Relaxed structures from a DFT study of the reaction Mg* + WF6(g) → [1 W in Mg's place, with 4 F adsorbed]* + MgF2(g) at a top Mg atom (originally bonded to 5 O) on bare MgO(100)

They can include metastable forms and reference structures, such as a clean host or a free molecule. Learned potentials proposed many of the starting structures, and made any amorphous part.

A slab (F4Mg47O48W), relaxed in r2SCAN+rVV10 with the first 32 atoms held:
100
Lattice="11.8655 0 0 0 11.8655 0 0 0 25" pbc="T T F"
O 1.464 1.476 6
O 4.431 1.476 6
O 7.397 1.476 6
O 10.364 1.476 6
Mg 2.948 2.96 6.04
Mg 5.915 2.96 6.04
Mg 8.881 2.96 6.04
Mg 11.847 2.96 6.04
O 1.464 4.442 6
O 4.431 4.442 6
O 7.397 4.442 6
O 10.364 4.442 6
Mg 2.948 5.926 6.04
Mg 5.915 5.926 6.04
Mg 8.881 5.926 6.04
Mg 11.847 5.926 6.04
O 1.464 7.408 6
O 4.431 7.408 6
O 7.397 7.408 6
O 10.364 7.408 6
Mg 2.948 8.892 6.04
Mg 5.915 8.892 6.04
Mg 8.881 8.892 6.04
Mg 11.847 8.892 6.04
O 1.464 10.375 6
O 4.431 10.375 6
O 7.397 10.375 6
O 10.364 10.375 6
Mg 2.948 11.859 6.04
Mg 5.915 11.859 6.04
Mg 8.881 11.859 6.04
Mg 11.847 11.859 6.04
O 5.938 2.959 8.048
Mg 1.451 1.467 8.107
Mg 7.364 1.492 8.061
Mg 10.335 1.48 8.135
O 2.919 2.959 8.116
O 11.821 2.959 8.133
Mg 7.364 4.427 8.061
Mg 10.335 4.438 8.136
Mg 1.451 4.451 8.107
O 8.9 5.946 8.1
O 11.846 5.926 8.122
Mg 1.474 7.409 8.123
Mg 4.44 7.391 8.137
Mg 7.394 7.402 8.13
Mg 10.377 7.419 8.096
O 2.953 8.892 8.126
O 5.916 8.892 8.132
O 8.888 8.892 8.118
O 11.86 8.892 8.112
Mg 1.474 10.375 8.123
Mg 4.439 10.392 8.137
Mg 7.394 10.382 8.13
Mg 10.377 10.365 8.096
O 8.9 11.838 8.099
O 11.846 11.858 8.122
O 2.96 0.015 8.154
O 5.908 0.007 8.167
Mg 4.475 1.528 8.151
O 8.844 2.959 8.173
Mg 4.475 4.39 8.151
O 2.96 5.904 8.154
O 5.908 5.911 8.167
F 7.549 1.223 10.005
F 7.549 4.696 10.005
O 1.424 1.465 10.233
Mg 2.768 2.959 10.153
Mg 11.772 2.959 10.215
O 1.424 4.454 10.233
Mg 2.915 5.945 10.233
Mg 11.849 5.932 10.206
Mg 8.97 6.036 10.175
O 1.467 7.411 10.241
O 4.42 7.397 10.247
O 7.426 7.425 10.245
O 10.397 7.432 10.225
Mg 0 8.892 10.2
Mg 2.954 8.892 10.213
Mg 5.927 8.892 10.213
Mg 8.891 8.892 10.201
O 1.467 10.373 10.241
O 4.42 10.387 10.247
O 7.426 10.359 10.245
O 10.397 10.352 10.225
Mg 8.971 11.748 10.174
Mg 2.915 11.84 10.233
Mg 11.849 11.851 10.205
O 10.315 1.462 10.267
O 4.386 1.663 10.279
O 4.387 4.254 10.28
O 10.315 4.456 10.267
Mg 8.798 2.958 10.365
Mg 5.921 5.996 10.38
Mg 5.92 11.788 10.38
W 5.378 2.959 11.493
O 7.143 2.959 11.677
F 5.825 0.891 12.04
F 5.824 5.027 12.041
O 4.468 2.959 12.932

A slab (F4Mg47O48W), relaxed in r2SCAN+rVV10 with the first 32 atoms held:
100
Lattice="11.8655 0 0 0 11.8655 0 0 0 25" pbc="T T F"
O 1.464 1.476 6
O 4.431 1.476 6
O 7.397 1.476 6
O 10.364 1.476 6
Mg 2.948 2.96 6.04
Mg 5.915 2.96 6.04
Mg 8.881 2.96 6.04
Mg 11.847 2.96 6.04
O 1.464 4.442 6
O 4.431 4.442 6
O 7.397 4.442 6
O 10.364 4.442 6
Mg 2.948 5.926 6.04
Mg 5.915 5.926 6.04
Mg 8.881 5.926 6.04
Mg 11.847 5.926 6.04
O 1.464 7.408 6
O 4.431 7.408 6
O 7.397 7.408 6
O 10.364 7.408 6
Mg 2.948 8.892 6.04
Mg 5.915 8.892 6.04
Mg 8.881 8.892 6.04
Mg 11.847 8.892 6.04
O 1.464 10.375 6
O 4.431 10.375 6
O 7.397 10.375 6
O 10.364 10.375 6
Mg 2.948 11.859 6.04
Mg 5.915 11.859 6.04
Mg 8.881 11.859 6.04
Mg 11.847 11.859 6.04
O 5.938 2.971 8.038
Mg 1.454 1.467 8.114
Mg 7.346 1.487 8.074
Mg 10.337 1.475 8.132
O 11.815 2.964 8.127
Mg 1.466 4.439 8.13
Mg 4.475 4.374 8.139
Mg 7.364 4.423 8.059
Mg 10.346 4.442 8.13
O 11.851 5.928 8.124
O 8.902 5.952 8.095
Mg 1.474 7.407 8.126
Mg 4.428 7.403 8.128
Mg 7.404 7.419 8.115
Mg 10.385 7.424 8.093
O 2.953 8.883 8.126
O 5.915 8.886 8.133
O 8.885 8.894 8.12
O 11.859 8.889 8.11
Mg 1.473 10.379 8.12
Mg 4.436 10.399 8.136
Mg 7.385 10.392 8.133
Mg 10.375 10.366 8.092
O 8.893 11.84 8.102
O 2.948 11.864 8.133
O 5.914 11.861 8.147
O 11.832 11.851 8.11
Mg 4.474 1.523 8.173
O 2.941 2.977 8.162
O 8.833 2.963 8.186
O 2.98 5.896 8.174
O 5.904 5.914 8.155
F 7.53 1.181 10.047
F 7.538 4.79 10.016
O 1.369 1.44 10.178
O 4.41 1.527 10.211
Mg 11.777 2.947 10.211
O 1.439 4.46 10.227
Mg 11.858 5.928 10.206
Mg 5.92 6.001 10.224
Mg 8.992 6.055 10.159
O 1.469 7.413 10.247
O 7.417 7.43 10.25
O 10.401 7.439 10.226
Mg 0.003 8.896 10.199
Mg 2.951 8.903 10.213
Mg 5.923 8.912 10.216
Mg 8.887 8.902 10.202
O 10.391 10.35 10.224
O 1.464 10.369 10.234
Mg 8.965 11.74 10.171
Mg 11.844 11.845 10.194
Mg 2.917 11.863 10.227
O 10.292 1.465 10.261
Mg 2.75 2.89 10.285
Mg 8.804 2.956 10.314
O 10.311 4.459 10.261
Mg 2.903 5.95 10.26
O 4.429 7.381 10.257
O 4.419 10.368 10.253
O 7.413 10.364 10.26
Mg 5.857 11.841 10.389
O 4.604 4.351 10.536
O 7.013 3.054 11.436
W 5.28 2.876 11.7
F 3.202 2.629 12.116
F 5.688 0.95 12.224
O 5.205 3.552 13.264

A slab (F4Mg47O48W), relaxed in r2SCAN+rVV10 with the first 32 atoms held:
100
Lattice="11.8655 0 0 0 11.8655 0 0 0 25" pbc="T T F"
O 1.464 1.476 6
O 4.431 1.476 6
O 7.397 1.476 6
O 10.364 1.476 6
Mg 2.948 2.96 6.04
Mg 5.915 2.96 6.04
Mg 8.881 2.96 6.04
Mg 11.847 2.96 6.04
O 1.464 4.442 6
O 4.431 4.442 6
O 7.397 4.442 6
O 10.364 4.442 6
Mg 2.948 5.926 6.04
Mg 5.915 5.926 6.04
Mg 8.881 5.926 6.04
Mg 11.847 5.926 6.04
O 1.464 7.408 6
O 4.431 7.408 6
O 7.397 7.408 6
O 10.364 7.408 6
Mg 2.948 8.892 6.04
Mg 5.915 8.892 6.04
Mg 8.881 8.892 6.04
Mg 11.847 8.892 6.04
O 1.464 10.375 6
O 4.431 10.375 6
O 7.397 10.375 6
O 10.364 10.375 6
Mg 2.948 11.859 6.04
Mg 5.915 11.859 6.04
Mg 8.881 11.859 6.04
Mg 11.847 11.859 6.04
O 5.935 2.946 8.05
O 2.973 0.014 8.147
Mg 1.484 1.492 8.137
Mg 7.359 1.499 8.093
Mg 10.37 1.469 8.113
O 11.831 2.959 8.121
Mg 7.35 4.408 8.08
Mg 10.364 4.447 8.114
Mg 1.474 4.45 8.124
O 5.928 5.911 8.145
O 8.877 5.918 8.12
O 11.829 5.932 8.114
O 2.92 5.951 8.098
Mg 1.462 7.412 8.106
Mg 4.416 7.398 8.115
Mg 7.387 7.389 8.123
Mg 10.371 7.413 8.098
O 2.941 8.904 8.109
O 5.92 8.889 8.12
O 8.884 8.881 8.118
O 11.846 8.894 8.109
Mg 1.467 10.376 8.111
Mg 4.429 10.379 8.129
Mg 7.401 10.366 8.12
Mg 10.377 10.363 8.103
O 8.884 11.855 8.123
O 11.847 11.855 8.116
O 5.923 0.011 8.202
Mg 4.476 1.532 8.151
O 2.957 2.948 8.164
O 8.861 2.955 8.159
Mg 4.452 4.4 8.203
F 7.595 1.374 10.162
O 1.449 1.465 10.22
O 10.349 1.463 10.248
Mg 8.952 2.955 10.204
Mg 11.862 2.96 10.206
O 10.325 4.449 10.249
O 1.387 4.473 10.218
F 7.556 4.537 10.162
O 4.297 4.59 10.214
Mg 5.784 5.897 10.229
Mg 11.847 5.934 10.196
Mg 2.9 5.971 10.196
Mg 8.947 6.003 10.172
O 1.447 7.429 10.228
O 4.415 7.45 10.224
O 10.373 7.422 10.228
Mg 5.907 8.84 10.201
Mg 2.944 8.892 10.194
Mg 8.886 8.872 10.197
Mg 11.857 8.892 10.194
O 7.439 10.337 10.218
O 1.455 10.37 10.23
O 4.407 10.353 10.22
O 10.389 10.353 10.228
Mg 2.882 11.82 10.205
Mg 8.972 11.758 10.183
Mg 11.863 11.861 10.198
Mg 2.909 3.1 10.333
O 7.393 7.356 10.253
Mg 5.924 11.669 10.324
O 4.406 1.425 10.483
O 6.297 3.089 12.099
W 5.085 1.895 12.241
O 5.958 0.367 12.276
F 3.271 2.762 12.272
F 4.673 1.85 14.065

A slab (F4Mg47O48W), relaxed in r2SCAN+rVV10 with the first 32 atoms held:
100
Lattice="11.8655 0 0 0 11.8655 0 0 0 25" pbc="T T F"
O 1.464 1.476 6
O 4.431 1.476 6
O 7.397 1.476 6
O 10.364 1.476 6
Mg 2.948 2.96 6.04
Mg 5.915 2.96 6.04
Mg 8.881 2.96 6.04
Mg 11.847 2.96 6.04
O 1.464 4.442 6
O 4.431 4.442 6
O 7.397 4.442 6
O 10.364 4.442 6
Mg 2.948 5.926 6.04
Mg 5.915 5.926 6.04
Mg 8.881 5.926 6.04
Mg 11.847 5.926 6.04
O 1.464 7.408 6
O 4.431 7.408 6
O 7.397 7.408 6
O 10.364 7.408 6
Mg 2.948 8.892 6.04
Mg 5.915 8.892 6.04
Mg 8.881 8.892 6.04
Mg 11.847 8.892 6.04
O 1.464 10.375 6
O 4.431 10.375 6
O 7.397 10.375 6
O 10.364 10.375 6
Mg 2.948 11.859 6.04
Mg 5.915 11.859 6.04
Mg 8.881 11.859 6.04
Mg 11.847 11.859 6.04
O 5.927 2.972 8.043
O 5.926 0.003 8.148
O 8.875 0 8.128
Mg 1.47 1.465 8.118
Mg 7.359 1.52 8.1
Mg 10.352 1.482 8.134
O 2.959 2.97 8.148
O 11.844 2.962 8.127
Mg 1.481 4.433 8.128
Mg 4.475 4.404 8.1
Mg 7.365 4.41 8.084
Mg 10.36 4.439 8.127
O 2.955 5.92 8.128
O 8.891 5.936 8.114
O 11.855 5.926 8.122
Mg 1.464 7.413 8.103
Mg 4.438 7.396 8.134
Mg 7.394 7.405 8.128
Mg 10.375 7.42 8.101
O 2.945 8.878 8.118
O 5.917 8.888 8.127
O 8.881 8.9 8.122
O 11.847 8.892 8.109
Mg 1.463 10.373 8.108
Mg 4.42 10.38 8.118
Mg 7.388 10.391 8.128
Mg 10.368 10.374 8.103
O 2.924 11.835 8.1
O 11.834 11.856 8.118
Mg 4.465 1.51 8.184
O 8.862 2.96 8.185
O 5.915 5.907 8.185
F 7.544 4.59 10.072
Mg 5.791 0.015 10.233
O 4.299 1.344 10.215
F 7.505 1.349 10.192
O 1.417 1.463 10.231
Mg 2.971 2.836 10.233
Mg 0.004 2.958 10.206
F 4.304 4.55 10.191
O 10.379 4.474 10.238
Mg 11.861 5.927 10.199
Mg 2.873 5.99 10.185
Mg 8.974 6.019 10.17
O 1.451 7.419 10.232
O 7.429 7.424 10.238
O 10.388 7.433 10.229
Mg 2.946 8.893 10.199
Mg 5.913 8.914 10.206
Mg 8.882 8.905 10.199
Mg 11.852 8.897 10.192
O 4.418 10.327 10.231
O 1.45 10.36 10.233
O 10.374 10.361 10.232
Mg 2.906 11.816 10.195
Mg 8.945 11.784 10.185
Mg 11.848 11.857 10.199
O 10.346 1.46 10.253
O 1.5 4.438 10.258
O 4.415 7.39 10.253
O 7.393 10.411 10.258
Mg 8.967 2.974 10.37
Mg 5.929 6.012 10.37
O 8.236 3.232 12.262
O 6.186 5.28 12.262
O 5.573 2.618 12.991
W 6.783 3.828 13.069
F 7.161 4.204 14.85

A slab (F4Mg47O48W), relaxed in r2SCAN+rVV10 with the first 32 atoms held:
100
Lattice="11.8655 0 0 0 11.8655 0 0 0 25" pbc="T T F"
O 1.464 1.476 6
O 4.431 1.476 6
O 7.397 1.476 6
O 10.364 1.476 6
Mg 2.948 2.96 6.04
Mg 5.915 2.96 6.04
Mg 8.881 2.96 6.04
Mg 11.847 2.96 6.04
O 1.464 4.442 6
O 4.431 4.442 6
O 7.397 4.442 6
O 10.364 4.442 6
Mg 2.948 5.926 6.04
Mg 5.915 5.926 6.04
Mg 8.881 5.926 6.04
Mg 11.847 5.926 6.04
O 1.464 7.408 6
O 4.431 7.408 6
O 7.397 7.408 6
O 10.364 7.408 6
Mg 2.948 8.892 6.04
Mg 5.915 8.892 6.04
Mg 8.881 8.892 6.04
Mg 11.847 8.892 6.04
O 1.464 10.375 6
O 4.431 10.375 6
O 7.397 10.375 6
O 10.364 10.375 6
Mg 2.948 11.859 6.04
Mg 5.915 11.859 6.04
Mg 8.881 11.859 6.04
Mg 11.847 11.859 6.04
O 5.932 2.974 8.049
O 5.924 0.008 8.147
O 8.875 0.001 8.123
Mg 1.47 1.465 8.113
Mg 7.357 1.516 8.09
Mg 10.364 1.473 8.119
O 2.962 2.967 8.146
O 11.847 2.956 8.12
Mg 1.479 4.436 8.124
Mg 4.473 4.406 8.098
Mg 7.373 4.422 8.105
Mg 10.36 4.453 8.135
O 2.953 5.921 8.122
O 8.879 5.922 8.145
O 11.856 5.923 8.12
Mg 1.458 7.415 8.101
Mg 4.43 7.404 8.127
Mg 7.401 7.4 8.141
Mg 10.366 7.412 8.114
O 2.942 8.884 8.112
O 5.911 8.894 8.119
O 8.878 8.903 8.119
O 11.85 8.896 8.102
Mg 1.462 10.372 8.106
Mg 4.417 10.378 8.112
Mg 7.389 10.386 8.123
Mg 10.37 10.367 8.1
O 2.93 11.841 8.104
O 11.837 11.855 8.114
Mg 4.467 1.513 8.188
O 8.861 2.956 8.182
O 5.915 5.899 8.2
Mg 5.795 0 10.215
O 4.31 1.353 10.246
F 7.523 1.362 10.187
O 10.35 1.448 10.245
O 1.422 1.463 10.228
Mg 2.962 2.847 10.219
Mg 0.013 2.959 10.199
O 10.398 4.436 10.227
F 7.573 4.527 10.195
F 4.292 4.553 10.174
Mg 11.857 5.927 10.203
Mg 2.865 5.995 10.182
O 1.449 7.42 10.225
O 4.393 7.407 10.235
O 7.395 7.447 10.216
O 10.407 7.452 10.199
Mg 2.94 8.896 10.196
Mg 5.91 8.919 10.199
Mg 8.88 8.901 10.202
Mg 11.851 8.896 10.19
O 4.416 10.334 10.226
O 1.451 10.364 10.23
O 10.374 10.363 10.226
Mg 2.907 11.819 10.196
Mg 8.949 11.774 10.175
Mg 11.851 11.851 10.196
Mg 8.997 2.942 10.272
O 1.504 4.437 10.251
Mg 9 6.054 10.321
O 7.389 10.424 10.252
Mg 5.883 6.05 10.351
F 8.201 3.025 12.24
O 6.021 5.336 12.255
O 8.805 5.876 12.387
W 7.566 4.737 12.864
O 7.491 4.702 14.568

A slab (F4Mg47O48W), relaxed in r2SCAN+rVV10 with the first 32 atoms held:
100
Lattice="11.8655 0 0 0 11.8655 0 0 0 25" pbc="T T F"
O 1.464 1.476 6
O 4.431 1.476 6
O 7.397 1.476 6
O 10.364 1.476 6
Mg 2.948 2.96 6.04
Mg 5.915 2.96 6.04
Mg 8.881 2.96 6.04
Mg 11.847 2.96 6.04
O 1.464 4.442 6
O 4.431 4.442 6
O 7.397 4.442 6
O 10.364 4.442 6
Mg 2.948 5.926 6.04
Mg 5.915 5.926 6.04
Mg 8.881 5.926 6.04
Mg 11.847 5.926 6.04
O 1.464 7.408 6
O 4.431 7.408 6
O 7.397 7.408 6
O 10.364 7.408 6
Mg 2.948 8.892 6.04
Mg 5.915 8.892 6.04
Mg 8.881 8.892 6.04
Mg 11.847 8.892 6.04
O 1.464 10.375 6
O 4.431 10.375 6
O 7.397 10.375 6
O 10.364 10.375 6
Mg 2.948 11.859 6.04
Mg 5.915 11.859 6.04
Mg 8.881 11.859 6.04
Mg 11.847 11.859 6.04
O 5.923 0.007 8.142
Mg 1.472 1.465 8.112
Mg 7.358 1.514 8.093
Mg 10.367 1.469 8.118
O 2.963 2.969 8.143
O 5.93 2.974 8.05
O 11.85 2.958 8.117
Mg 1.48 4.436 8.122
Mg 4.471 4.404 8.094
Mg 7.367 4.41 8.142
Mg 10.364 4.449 8.136
O 2.954 5.923 8.12
O 11.855 5.927 8.117
Mg 1.457 7.417 8.1
Mg 4.423 7.414 8.118
Mg 7.402 7.405 8.137
Mg 10.369 7.414 8.116
O 2.939 8.888 8.108
O 5.912 8.895 8.116
O 8.881 8.899 8.117
O 11.848 8.894 8.104
Mg 1.462 10.374 8.104
Mg 4.419 10.383 8.111
Mg 7.39 10.388 8.121
Mg 10.37 10.368 8.1
O 2.931 11.843 8.103
O 8.877 11.863 8.119
O 11.842 11.851 8.109
Mg 4.467 1.513 8.186
O 8.859 2.959 8.191
O 5.916 5.9 8.2
O 8.869 5.911 8.163
Mg 5.803 0.009 10.214
F 7.507 1.333 10.169
O 4.311 1.358 10.244
O 10.369 1.437 10.218
O 1.428 1.464 10.225
Mg 2.963 2.848 10.216
Mg 0.02 2.958 10.199
O 1.513 4.438 10.248
O 10.418 4.45 10.22
F 4.299 4.561 10.174
Mg 11.864 5.926 10.201
Mg 2.866 6 10.18
O 1.448 7.422 10.224
O 4.385 7.423 10.215
O 10.402 7.447 10.213
O 7.4 7.454 10.211
Mg 2.939 8.903 10.191
Mg 5.912 8.932 10.198
Mg 8.878 8.906 10.202
Mg 11.851 8.898 10.192
O 4.418 10.341 10.224
O 1.452 10.365 10.229
O 7.392 10.419 10.247
O 10.375 10.36 10.224
Mg 2.91 11.822 10.195
Mg 8.952 11.777 10.177
Mg 11.854 11.852 10.191
Mg 9.024 2.93 10.281
Mg 9.004 6.045 10.295
Mg 5.865 6.082 10.3
O 7.519 4.493 10.474
F 8.458 2.913 12.18
O 5.933 5.533 12.286
W 7.441 4.646 12.367
O 8.683 5.832 12.533
F 7.128 3.863 14.036
